Relaxed surfaces of OsIr2 (P4/mmm)

Miller indices refer to the conventional cell with roughly a = 3.8 Å, c = 11.5 Å. A slab's termination, or an adsorbate's site, needn't be the most stable one. Unless it was free, the lattice is the bulk crystal's, which may come from another functional.

A (113) slab (40 Ir and 20 Os atoms), relaxed in r2SCAN+rVV10:
60
Lattice="5.4048 0 0 2.7024 14.0819 0 0 0 23.2486" pbc="T T F"
Os 5.405 0.016 7.247
Ir 5.406 4.688 7.226
Ir 2.703 0.017 7.253
Ir 1.331 2.386 7.255
Ir 4.072 2.388 7.254
Os 2.703 4.715 7.265
Ir 4.049 7.097 7.261
Ir 6.761 7.098 7.262
Os 2.701 9.386 7.289
Os 5.406 9.39 7.266
Ir 4.069 11.776 7.265
Ir 6.74 11.773 7.265
Ir 1.353 0.82 9.426
Ir 4.052 0.819 9.426
Ir 2.702 3.145 9.407
Os 5.404 3.178 9.355
Ir 1.352 5.521 9.437
Ir 4.054 5.522 9.438
Os 2.703 7.856 9.364
Os 5.404 7.863 9.402
Ir 4.052 10.193 9.418
Ir 6.758 10.195 9.42
Os 5.405 12.548 9.36
Ir 2.703 12.575 9.428
Os 2.702 1.614 11.626
Ir 5.405 1.587 11.608
Ir 1.35 3.967 11.634
Ir 4.054 3.968 11.635
Os 2.702 6.303 11.624
Os 5.405 6.303 11.624
Ir 4.054 8.638 11.615
Ir 6.756 8.638 11.614
Os 2.702 10.991 11.622
Ir 5.405 11.018 11.641
Ir 4.054 13.344 11.624
Ir 6.756 13.344 11.624
Ir 2.702 0.03 13.821
Ir 1.353 2.412 13.83
Ir 4.051 2.41 13.829
Os 5.406 4.742 13.847
Ir 4.053 7.085 13.811
Ir 6.756 7.083 13.811
Ir 2.702 9.461 13.841
Ir 4.052 11.785 13.823
Ir 6.758 11.786 13.823
Os 5.405 0.058 13.889
Os 2.702 4.75 13.885
Os 5.405 9.427 13.894
Ir 1.336 0.829 15.984
Ir 4.07 0.832 15.984
Os 2.704 3.219 15.959
Os 5.404 3.215 15.983
Ir 1.356 5.509 15.987
Ir 4.049 5.507 15.987
Os 2.702 7.89 15.984
Ir 5.404 7.918 16.022
Ir 4.073 10.219 15.994
Ir 6.737 10.217 15.994
Ir 2.702 12.588 15.996
Os 5.405 12.589 16.002

A (112) slab (40 Ir and 20 Os atoms), relaxed in r2SCAN+rVV10 with the first 24 atoms held:
60
Lattice="5.4048 0 0 0 12.7194 0 0 0 26.2074" pbc="T T F"
Os 0 9.274 10.859
Os 2.702 9.274 10.859
Ir 1.351 6.974 11.272
Ir 4.054 6.974 11.272
Ir 2.702 4.628 11.664
Os 0 4.66 11.679
Ir 1.351 2.341 12.083
Ir 4.054 2.341 12.083
Os 2.702 0.022 12.487
Ir 0 0.053 12.501
Ir 1.351 10.426 12.893
Ir 4.054 10.426 12.893
Os 0 8.126 13.306
Os 2.702 8.126 13.306
Ir 1.351 5.826 13.719
Ir 4.054 5.826 13.719
Ir 0 3.48 14.11
Os 2.702 3.511 14.125
Ir 1.351 1.192 14.529
Ir 4.054 1.192 14.529
Os 0 11.593 14.933
Ir 2.702 11.624 14.948
Ir 1.351 9.278 15.339
Ir 4.054 9.278 15.339
Ir 1.38 4.542 7.304
Ir 4.024 4.542 7.304
Ir 0 2.313 7.679
Os 2.702 2.338 7.674
Ir 1.334 0.036 8.076
Ir 4.07 0.036 8.076
Os 0 10.42 8.481
Os 2.702 10.429 8.512
Ir 1.367 8.178 8.871
Ir 4.038 8.178 8.871
Os 2.702 5.869 9.081
Ir 0 5.809 9.217
Ir 1.348 3.493 9.677
Ir 4.057 3.493 9.677
Os 0 1.161 10.03
Ir 2.702 1.18 10.069
Ir 1.353 11.576 10.46
Ir 4.052 11.576 10.46
Os 0 6.965 15.777
Os 2.702 6.971 15.794
Ir 1.351 4.68 16.131
Ir 4.054 4.68 16.131
Ir 2.702 2.33 16.531
Os 0 2.355 16.596
Ir 1.36 12.695 17.061
Ir 4.044 12.695 17.061
Ir 0 10.44 17.348
Os 2.702 10.401 17.33
Ir 1.358 8.091 17.742
Ir 4.047 8.091 17.742
Os 0 5.844 18.131
Os 2.702 5.824 18.102
Ir 1.335 3.512 18.536
Ir 4.07 3.512 18.536
Ir 0 1.286 18.907
Os 2.702 1.318 18.883

A (111) slab (32 Ir and 16 Os atoms), relaxed in r2SCAN+rVV10:
48
Lattice="5.4048 0 0 2.7024 11.8269 0 0 0 24.0387" pbc="T T F"
Ir 1.339 0.888 7.331
Ir 4.066 0.888 7.33
Os 2.703 6.8 7.346
Ir 5.405 6.79 7.313
Ir 1.334 4.707 8.126
Ir 4.071 4.707 8.127
Os 2.702 10.661 8.144
Os 5.405 10.636 8.18
Os 5.404 2.533 8.804
Ir 2.703 2.554 8.915
Ir 4.049 8.465 8.871
Ir 6.76 8.464 8.872
Os 5.405 6.228 9.815
Ir 1.357 0.296 9.871
Ir 4.047 0.297 9.87
Ir 2.702 6.204 9.856
Ir 1.352 4.036 10.727
Ir 4.052 4.036 10.727
Os 2.702 9.945 10.698
Os 5.405 9.951 10.711
Os 2.702 1.884 11.571
Ir 5.405 1.902 11.577
Ir 4.054 7.804 11.589
Ir 6.757 7.803 11.59
Ir 4.054 11.527 12.45
Ir 6.755 11.528 12.448
Os 2.702 5.62 12.468
Ir 5.405 5.602 12.462
Ir 1.352 3.468 13.311
Ir 4.053 3.468 13.312
Os 2.702 9.381 13.328
Os 5.405 9.386 13.34
Ir 2.702 1.301 14.183
Os 5.405 1.276 14.224
Ir 4.048 7.208 14.168
Ir 6.763 7.208 14.168
Ir 2.702 4.95 15.124
Os 5.405 4.971 15.234
Ir 4.058 10.867 15.167
Ir 6.752 10.867 15.167
Ir 1.334 2.797 15.912
Ir 4.071 2.797 15.912
Os 2.702 8.695 15.858
Os 5.406 8.67 15.895
Os 2.702 0.705 16.693
Ir 5.405 0.714 16.726
Ir 4.066 6.616 16.708
Ir 6.744 6.616 16.709

A (113) slab (32 Ir and 16 Os atoms), relaxed in RPBE:
48
Lattice="5.4767 0 0 2.7384 14.2654 0 0 0 21.1265" pbc="T T F"
Ir 5.477 4.753 7.238
Ir 2.739 0.015 7.255
Os 5.477 0.013 7.257
Ir 1.351 2.413 7.256
Ir 4.126 2.413 7.256
Os 2.739 4.78 7.281
Ir 4.106 7.177 7.255
Ir 6.848 7.178 7.254
Os 2.738 9.519 7.295
Os 5.477 9.508 7.274
Ir 4.119 11.924 7.266
Ir 6.835 11.923 7.267
Ir 2.738 3.181 9.443
Os 5.476 3.215 9.391
Os 2.738 7.963 9.377
Os 5.476 7.973 9.413
Os 5.476 12.715 9.405
Ir 1.37 0.832 9.464
Ir 4.107 0.832 9.463
Ir 1.368 5.608 9.484
Ir 4.109 5.608 9.484
Ir 4.101 10.329 9.46
Ir 6.853 10.33 9.46
Ir 2.738 12.731 9.464
Ir 4.106 8.73 11.642
Ir 6.847 8.73 11.642
Os 2.739 1.624 11.722
Ir 5.477 1.607 11.662
Ir 1.362 4.009 11.666
Ir 4.114 4.009 11.667
Os 2.739 6.365 11.713
Os 5.477 6.375 11.749
Os 2.739 11.123 11.735
Ir 5.477 11.157 11.683
Ir 4.109 13.507 11.663
Ir 6.845 13.506 11.663
Os 5.477 4.82 13.831
Os 5.476 9.558 13.845
Ir 2.738 0.058 13.871
Os 5.476 0.06 13.87
Ir 1.381 2.415 13.86
Ir 4.096 2.414 13.86
Os 2.738 4.831 13.853
Ir 4.109 7.161 13.872
Ir 6.844 7.16 13.872
Ir 2.738 9.585 13.889
Ir 4.089 11.925 13.871
Ir 6.864 11.925 13.87

A (113) slab with N added as an adsorbate (32 Ir, 1 N and 16 Os atoms), relaxed in RPBE with the first 24 atoms held:
49
Lattice="5.4767 0 0 2.7384 14.2654 0 0 0 21.1265" pbc="T T F"
Ir 2.739 0.015 6.005
Os 5.477 0.013 6.007
Ir 1.351 2.413 6.006
Ir 4.126 2.413 6.006
Os 2.739 4.78 6.031
Ir 5.477 4.753 5.988
Ir 4.106 7.177 6.005
Ir 6.848 7.178 6.004
Os 2.738 9.519 6.045
Os 5.477 9.508 6.024
Ir 4.119 11.924 6.016
Ir 6.835 11.923 6.017
Os 5.476 3.215 8.141
Os 2.738 7.963 8.127
Ir 1.37 0.832 8.214
Ir 4.107 0.832 8.213
Ir 2.738 3.181 8.193
Ir 1.368 5.608 8.234
Ir 4.109 5.608 8.234
Os 5.476 7.973 8.163
Ir 4.101 10.329 8.21
Ir 6.853 10.33 8.21
Ir 2.738 12.731 8.214
Os 5.476 12.715 8.155
Ir 5.466 1.612 10.415
Ir 4.116 4.01 10.377
Ir 4.107 8.739 10.39
Ir 6.844 8.735 10.399
Ir 5.479 11.158 10.424
Ir 4.111 13.501 10.415
Ir 6.84 13.499 10.406
Os 2.747 1.641 10.47
Ir 1.364 4.02 10.463
Os 2.756 6.356 10.461
Os 5.457 6.366 10.496
Os 2.737 11.129 10.478
Ir 2.74 0.03 12.61
Os 5.471 0.044 12.612
Ir 1.374 2.342 12.6
Os 5.534 4.843 12.64
Ir 4.111 7.241 12.606
Ir 6.848 7.162 12.622
Ir 2.735 9.585 12.629
Os 5.472 9.559 12.593
Ir 4.097 11.91 12.617
Ir 6.867 11.924 12.617
Ir 4.113 2.338 12.675
Os 2.683 4.854 12.656
N 4.103 4.067 13.724

A (113) slab with N added as an adsorbate (32 Ir, 1 N and 16 Os atoms), relaxed in RPBE with the first 24 atoms held:
49
Lattice="5.4767 0 0 2.7384 14.2654 0 0 0 21.1265" pbc="T T F"
Ir 2.739 0.015 6.005
Os 5.477 0.013 6.007
Ir 1.351 2.413 6.006
Ir 4.126 2.413 6.006
Os 2.739 4.78 6.031
Ir 5.477 4.753 5.988
Ir 4.106 7.177 6.005
Ir 6.848 7.178 6.004
Os 2.738 9.519 6.045
Os 5.477 9.508 6.024
Ir 4.119 11.924 6.016
Ir 6.835 11.923 6.017
Os 5.476 3.215 8.141
Os 2.738 7.963 8.127
Ir 1.37 0.832 8.214
Ir 4.107 0.832 8.213
Ir 2.738 3.181 8.193
Ir 1.368 5.608 8.234
Ir 4.109 5.608 8.234
Os 5.476 7.973 8.163
Ir 4.101 10.329 8.21
Ir 6.853 10.33 8.21
Ir 2.738 12.731 8.214
Os 5.476 12.715 8.155
Ir 5.478 1.61 10.406
Ir 1.363 3.998 10.409
Ir 4.113 4.007 10.417
Ir 4.109 8.723 10.415
Ir 6.858 8.73 10.353
Ir 5.494 11.154 10.435
Ir 4.111 13.51 10.417
Ir 6.846 13.514 10.403
Os 2.738 1.628 10.462
Os 2.725 6.378 10.474
Os 5.495 6.395 10.506
Os 2.729 11.106 10.493
Ir 2.737 0.051 12.609
Os 5.47 0.067 12.616
Ir 1.385 2.414 12.606
Ir 4.105 2.399 12.604
Os 2.73 4.81 12.598
Os 5.479 4.789 12.575
Ir 4.108 7.095 12.619
Ir 4.104 11.931 12.63
Ir 6.873 12.001 12.611
Ir 1.363 7.079 12.697
Ir 2.783 9.603 12.712
Os 5.421 9.595 12.659
N 6.748 8.797 13.753

A (113) slab with N added as an adsorbate (32 Ir, 1 N and 16 Os atoms), relaxed in RPBE with the first 24 atoms held:
49
Lattice="5.4767 0 0 2.7384 14.2654 0 0 0 21.1265" pbc="T T F"
Ir 2.739 0.015 6.005
Os 5.477 0.013 6.007
Ir 1.351 2.413 6.006
Ir 4.126 2.413 6.006
Os 2.739 4.78 6.031
Ir 5.477 4.753 5.988
Ir 4.106 7.177 6.005
Ir 6.848 7.178 6.004
Os 2.738 9.519 6.045
Os 5.477 9.508 6.024
Ir 4.119 11.924 6.016
Ir 6.835 11.923 6.017
Os 5.476 3.215 8.141
Os 2.738 7.963 8.127
Ir 1.37 0.832 8.214
Ir 4.107 0.832 8.213
Ir 2.738 3.181 8.193
Ir 1.368 5.608 8.234
Ir 4.109 5.608 8.234
Os 5.476 7.973 8.163
Ir 4.101 10.329 8.21
Ir 6.853 10.33 8.21
Ir 2.738 12.731 8.214
Os 5.476 12.715 8.155
Ir 5.477 1.603 10.389
Ir 1.362 4.008 10.418
Ir 4.114 4.009 10.418
Ir 4.102 8.725 10.389
Ir 6.852 8.725 10.388
Ir 5.477 11.158 10.445
Ir 4.11 13.512 10.392
Ir 6.845 13.512 10.392
Os 2.74 1.599 10.474
Os 2.738 6.374 10.454
Os 5.477 6.369 10.496
Os 2.739 11.145 10.479
Ir 2.739 0.066 12.624
Ir 1.385 2.414 12.602
Ir 4.093 2.414 12.603
Os 2.741 4.803 12.595
Os 5.479 4.822 12.574
Ir 4.109 7.156 12.616
Ir 6.845 7.158 12.617
Ir 2.74 9.571 12.626
Os 5.478 9.574 12.584
Ir 4.085 11.922 12.616
Ir 6.869 11.921 12.615
Os 5.478 0.052 13.239
N 5.474 0.062 14.892

A (113) slab with O added as an adsorbate (32 Ir, 1 O and 16 Os atoms), relaxed in RPBE with the first 24 atoms held:
49
Lattice="5.4767 0 0 2.7384 14.2654 0 0 0 21.1265" pbc="T T F"
Ir 2.739 0.015 6.005
Os 5.477 0.013 6.007
Ir 1.351 2.413 6.006
Ir 4.126 2.413 6.006
Os 2.739 4.78 6.031
Ir 5.477 4.753 5.988
Ir 4.106 7.177 6.005
Ir 6.848 7.178 6.004
Os 2.738 9.519 6.045
Os 5.477 9.508 6.024
Ir 4.119 11.924 6.016
Ir 6.835 11.923 6.017
Os 5.476 3.215 8.141
Os 2.738 7.963 8.127
Ir 1.37 0.832 8.214
Ir 4.107 0.832 8.213
Ir 2.738 3.181 8.193
Ir 1.368 5.608 8.234
Ir 4.109 5.608 8.234
Os 5.476 7.973 8.163
Ir 4.101 10.329 8.21
Ir 6.853 10.33 8.21
Ir 2.738 12.731 8.214
Os 5.476 12.715 8.155
Ir 5.486 1.606 10.408
Ir 1.361 4.008 10.387
Ir 4.107 8.735 10.398
Ir 6.847 8.736 10.387
Ir 5.479 11.157 10.425
Ir 4.114 13.499 10.407
Ir 6.843 13.497 10.413
Os 2.733 1.639 10.467
Ir 4.109 4.022 10.451
Os 2.719 6.358 10.46
Os 5.505 6.366 10.497
Os 2.743 11.127 10.479
Ir 2.745 0.036 12.607
Os 0.013 0.059 12.608
Ir 4.1 2.358 12.599
Os 5.406 4.847 12.638
Ir 4.111 7.167 12.614
Ir 6.848 7.223 12.608
Ir 2.744 9.585 12.631
Os 5.485 9.56 12.592
Ir 4.092 11.921 12.617
Ir 6.864 11.919 12.616
Ir 1.365 2.347 12.662
Os 2.828 4.862 12.66
O 1.378 4.105 13.851

A (113) slab with O added as an adsorbate (32 Ir, 1 O and 16 Os atoms), relaxed in RPBE with the first 24 atoms held:
49
Lattice="5.4767 0 0 2.7384 14.2654 0 0 0 21.1265" pbc="T T F"
Ir 2.739 0.015 6.005
Os 5.477 0.013 6.007
Ir 1.351 2.413 6.006
Ir 4.126 2.413 6.006
Os 2.739 4.78 6.031
Ir 5.477 4.753 5.988
Ir 4.106 7.177 6.005
Ir 6.848 7.178 6.004
Os 2.738 9.519 6.045
Os 5.477 9.508 6.024
Ir 4.119 11.924 6.016
Ir 6.835 11.923 6.017
Os 5.476 3.215 8.141
Os 2.738 7.963 8.127
Ir 1.37 0.832 8.214
Ir 4.107 0.832 8.213
Ir 2.738 3.181 8.193
Ir 1.368 5.608 8.234
Ir 4.109 5.608 8.234
Os 5.476 7.973 8.163
Ir 4.101 10.329 8.21
Ir 6.853 10.33 8.21
Ir 2.738 12.731 8.214
Os 5.476 12.715 8.155
Ir 5.48 1.607 10.417
Ir 1.359 4.012 10.416
Ir 4.108 4.006 10.393
Ir 4.108 8.731 10.396
Ir 6.843 8.71 10.412
Ir 5.48 11.156 10.43
Ir 4.113 13.506 10.413
Ir 6.841 13.502 10.409
Os 2.736 1.626 10.471
Os 2.742 6.353 10.46
Os 5.473 6.356 10.494
Os 2.738 11.128 10.475
Ir 2.756 0.054 12.615
Os 5.475 0.054 12.614
Ir 1.375 2.368 12.603
Ir 4.091 2.444 12.594
Os 5.436 4.816 12.639
Ir 4.113 7.229 12.619
Ir 2.74 9.595 12.626
Os 5.483 9.551 12.588
Ir 4.093 11.92 12.617
Ir 6.87 11.936 12.619
Os 2.814 4.827 12.671
Ir 6.839 7.179 12.651
O 1.387 5.48 13.978

A (113) slab with O added as an adsorbate (32 Ir, 1 O and 16 Os atoms), relaxed in RPBE with the first 24 atoms held:
49
Lattice="5.4767 0 0 2.7384 14.2654 0 0 0 21.1265" pbc="T T F"
Ir 2.739 0.015 6.005
Os 5.477 0.013 6.007
Ir 1.351 2.413 6.006
Ir 4.126 2.413 6.006
Os 2.739 4.78 6.031
Ir 5.477 4.753 5.988
Ir 4.106 7.177 6.005
Ir 6.848 7.178 6.004
Os 2.738 9.519 6.045
Os 5.477 9.508 6.024
Ir 4.119 11.924 6.016
Ir 6.835 11.923 6.017
Os 5.476 3.215 8.141
Os 2.738 7.963 8.127
Ir 1.37 0.832 8.214
Ir 4.107 0.832 8.213
Ir 2.738 3.181 8.193
Ir 1.368 5.608 8.234
Ir 4.109 5.608 8.234
Os 5.476 7.973 8.163
Ir 4.101 10.329 8.21
Ir 6.853 10.33 8.21
Ir 2.738 12.731 8.214
Os 5.476 12.715 8.155
Ir 5.476 1.593 10.401
Ir 1.362 4.007 10.414
Ir 4.114 4.009 10.414
Ir 4.102 8.727 10.392
Ir 6.851 8.726 10.391
Ir 5.477 11.159 10.438
Ir 4.109 13.51 10.388
Ir 6.846 13.511 10.387
Os 2.739 1.602 10.47
Os 2.738 6.373 10.453
Os 5.477 6.372 10.495
Os 2.74 11.147 10.483
Ir 2.739 0.06 12.615
Ir 1.377 2.415 12.603
Ir 4.099 2.417 12.604
Os 2.743 4.793 12.59
Os 5.477 4.82 12.574
Ir 4.107 7.154 12.615
Ir 6.848 7.156 12.615
Ir 2.739 9.57 12.627
Os 5.48 9.583 12.581
Ir 4.083 11.932 12.618
Ir 6.871 11.931 12.617
Os 5.477 0.055 13.238
O 5.475 0.071 14.93
